Relaxed structures from a DFT study of N on Ge's site at the extrinsic stacking fault on (111) in Ge (Fd-3m)

They can include metastable forms, forms that only their symmetry keeps from distorting, and reference structures, such as a clean host or a free molecule. Many lattices were held, and may come from another functional. Learned potentials proposed many of the starting structures, and made any amorphous part.

A periodic cell with the fault and a point defect at one site (167 Ge and 1 N atoms, charge +1), relaxed in r2SCAN:
168
Lattice="12.0491 -6.9566 0 0 13.9131 0 0 0 22.9983" pbc="T T T"
Ge 10.112 -3.541 -0.002
Ge 3.927 -0.029 -0.001
Ge 1.938 3.417 -0.001
Ge 10.057 3.57 -0.001
Ge 8.121 6.926 -0.001
Ge 1.989 10.527 -0.002
Ge 12.046 -6.956 2.116
Ge 6.028 -3.48 2.441
Ge 10.038 -3.466 2.443
Ge 4.024 -0.002 2.444
Ge 8.03 0.001 2.436
Ge 12.047 0.009 2.441
Ge 2.008 3.49 2.444
Ge 6.017 3.477 2.442
Ge 10.03 3.473 2.444
Ge 4.014 6.958 2.436
Ge 8.02 6.955 2.443
Ge 2.015 10.43 2.443
Ge 1.981 -1.143 3.162
Ge -0.001 2.291 3.162
Ge 10.063 5.813 3.161
Ge 8.036 -4.637 3.258
Ge 6.031 -1.163 3.259
Ge 10.039 -1.148 3.259
Ge 4.011 2.318 3.258
Ge 8.023 2.315 3.259
Ge 2.006 5.809 3.259
Ge 6.014 5.795 3.259
Ge -0.001 9.282 3.258
Ge 4.023 9.272 3.259
Ge 12.047 -4.679 5.658
Ge 8.031 -4.636 5.714
Ge 6.023 -1.155 5.714
Ge 10.038 -1.159 5.714
Ge 1.969 -1.136 5.658
Ge 4.015 2.32 5.715
Ge 8.034 2.32 5.714
Ge 12.048 2.321 5.715
Ge 2.009 5.798 5.714
Ge 6.023 5.801 5.714
Ge 10.078 5.821 5.656
Ge 4.013 9.276 5.714
Ge 10.042 -5.796 6.526
Ge 3.994 -2.304 6.494
Ge 8.031 -2.318 6.538
Ge 2.005 1.16 6.527
Ge 6.024 1.164 6.538
Ge 10.043 1.161 6.538
Ge 0 4.614 6.495
Ge 4.017 4.638 6.539
Ge 8.054 4.653 6.494
Ge 2.006 8.117 6.538
Ge 6.024 8.12 6.538
Ge -0.001 11.599 6.526
Ge 10.046 -5.799 9.013
Ge 4.005 -2.311 8.991
Ge 8.033 -2.318 9.019
Ge 2.004 1.157 9.013
Ge 6.027 1.16 9.019
Ge 10.041 1.159 9.019
Ge 0.001 4.624 8.991
Ge 4.018 4.639 9.02
Ge 8.046 4.645 8.99
Ge 2.009 8.115 9.019
Ge 6.024 8.116 9.019
Ge 0.001 11.6 9.012
Ge 8.035 -4.639 9.833
Ge 2.007 -1.159 9.837
Ge 6.017 -1.164 9.833
Ge 10.048 -1.164 9.833
Ge 0 2.318 9.838
Ge 4.014 2.317 9.833
Ge 8.033 2.327 9.833
Ge 2.001 5.793 9.833
Ge 6.032 5.793 9.832
Ge 10.042 5.797 9.837
Ge 0 9.278 9.833
Ge 4.016 9.283 9.832
Ge 8.04 -4.641 12.29
Ge 2.013 -1.161 12.296
Ge 6.025 -1.166 12.294
Ge 10.051 -1.16 12.294
Ge 0.003 2.319 12.296
Ge 4.016 2.316 12.291
Ge 8.032 2.323 12.294
Ge 2.005 5.797 12.295
Ge 6.03 5.79 12.294
Ge 10.043 5.795 12.296
Ge 0.003 9.279 12.29
Ge 4.024 9.28 12.294
Ge 6.036 -3.485 13.127
Ge 10.042 -3.48 13.118
Ge 0.002 -0.002 13.11
Ge 4.02 -0.001 13.117
Ge 8.035 -0.002 13.105
Ge 2.011 3.477 13.118
Ge 6.017 3.471 13.128
Ge 10.044 3.475 13.117
Ge 0.002 6.966 13.128
Ge 4.019 6.955 13.105
Ge 8.034 6.955 13.116
Ge 2.011 10.432 13.117
Ge 6.045 -3.491 15.619
Ge 10.045 -3.478 15.602
Ge 0.002 -0.002 15.592
Ge 4.021 -0.005 15.601
Ge 8.036 -0.002 15.59
Ge 2.009 3.479 15.601
Ge 6.009 3.465 15.62
Ge 10.041 3.476 15.601
Ge 0.003 6.975 15.62
Ge 4.019 6.955 15.591
Ge 8.033 6.951 15.6
Ge 2.014 10.433 15.601
Ge 2.012 -1.162 16.41
Ge 6.034 -1.165 16.421
Ge 10.045 -1.155 16.422
Ge 0.003 2.318 16.411
Ge 8.03 2.314 16.422
Ge 2.011 5.802 16.421
Ge 6.022 5.791 16.421
Ge 10.043 5.795 16.41
Ge 4.026 9.271 16.421
Ge 8.062 -4.655 16.458
Ge 3.993 2.301 16.459
Ge 0.004 9.304 16.458
Ge 8.07 -4.66 18.943
Ge 2.012 -1.161 18.867
Ge 6.029 -1.168 18.88
Ge 10.047 -1.156 18.881
Ge 0.002 2.321 18.867
Ge 3.984 2.298 18.943
Ge 8.028 2.318 18.881
Ge 2.006 5.802 18.881
Ge 6.023 5.79 18.881
Ge 10.039 5.794 18.867
Ge 0.001 9.316 18.943
Ge 4.024 9.275 18.881
Ge 4.019 -2.32 19.698
Ge 8.045 -2.323 19.703
Ge 6.019 1.151 19.704
Ge 10.041 1.168 19.704
Ge 0.002 4.638 19.698
Ge 4.008 4.634 19.704
Ge 8.033 4.635 19.698
Ge 2.013 8.126 19.703
Ge 6.034 8.108 19.703
Ge 10.114 -5.839 19.757
Ge 1.94 1.118 19.759
Ge 0.002 11.676 19.758
Ge 8.073 -2.363 22.155
Ge 4.032 -2.329 22.156
Ge 5.966 1.146 22.155
Ge 10.057 1.216 22.156
Ge 3.976 4.594 22.155
Ge 8.014 4.628 22.155
Ge 0 4.657 22.156
Ge 6.083 8.103 22.155
Ge 1.991 8.172 22.155
Ge 1.745 1.009 22.265
Ge 12.047 4.939 22.265
Ge 10.303 7.962 22.264
N 12.048 -6.957 22.98
Ge 6.043 -3.488 22.983
Ge 8.032 0 22.981
Ge 6.006 3.468 22.984
Ge 0 6.978 22.984
Ge 4.017 6.957 22.981
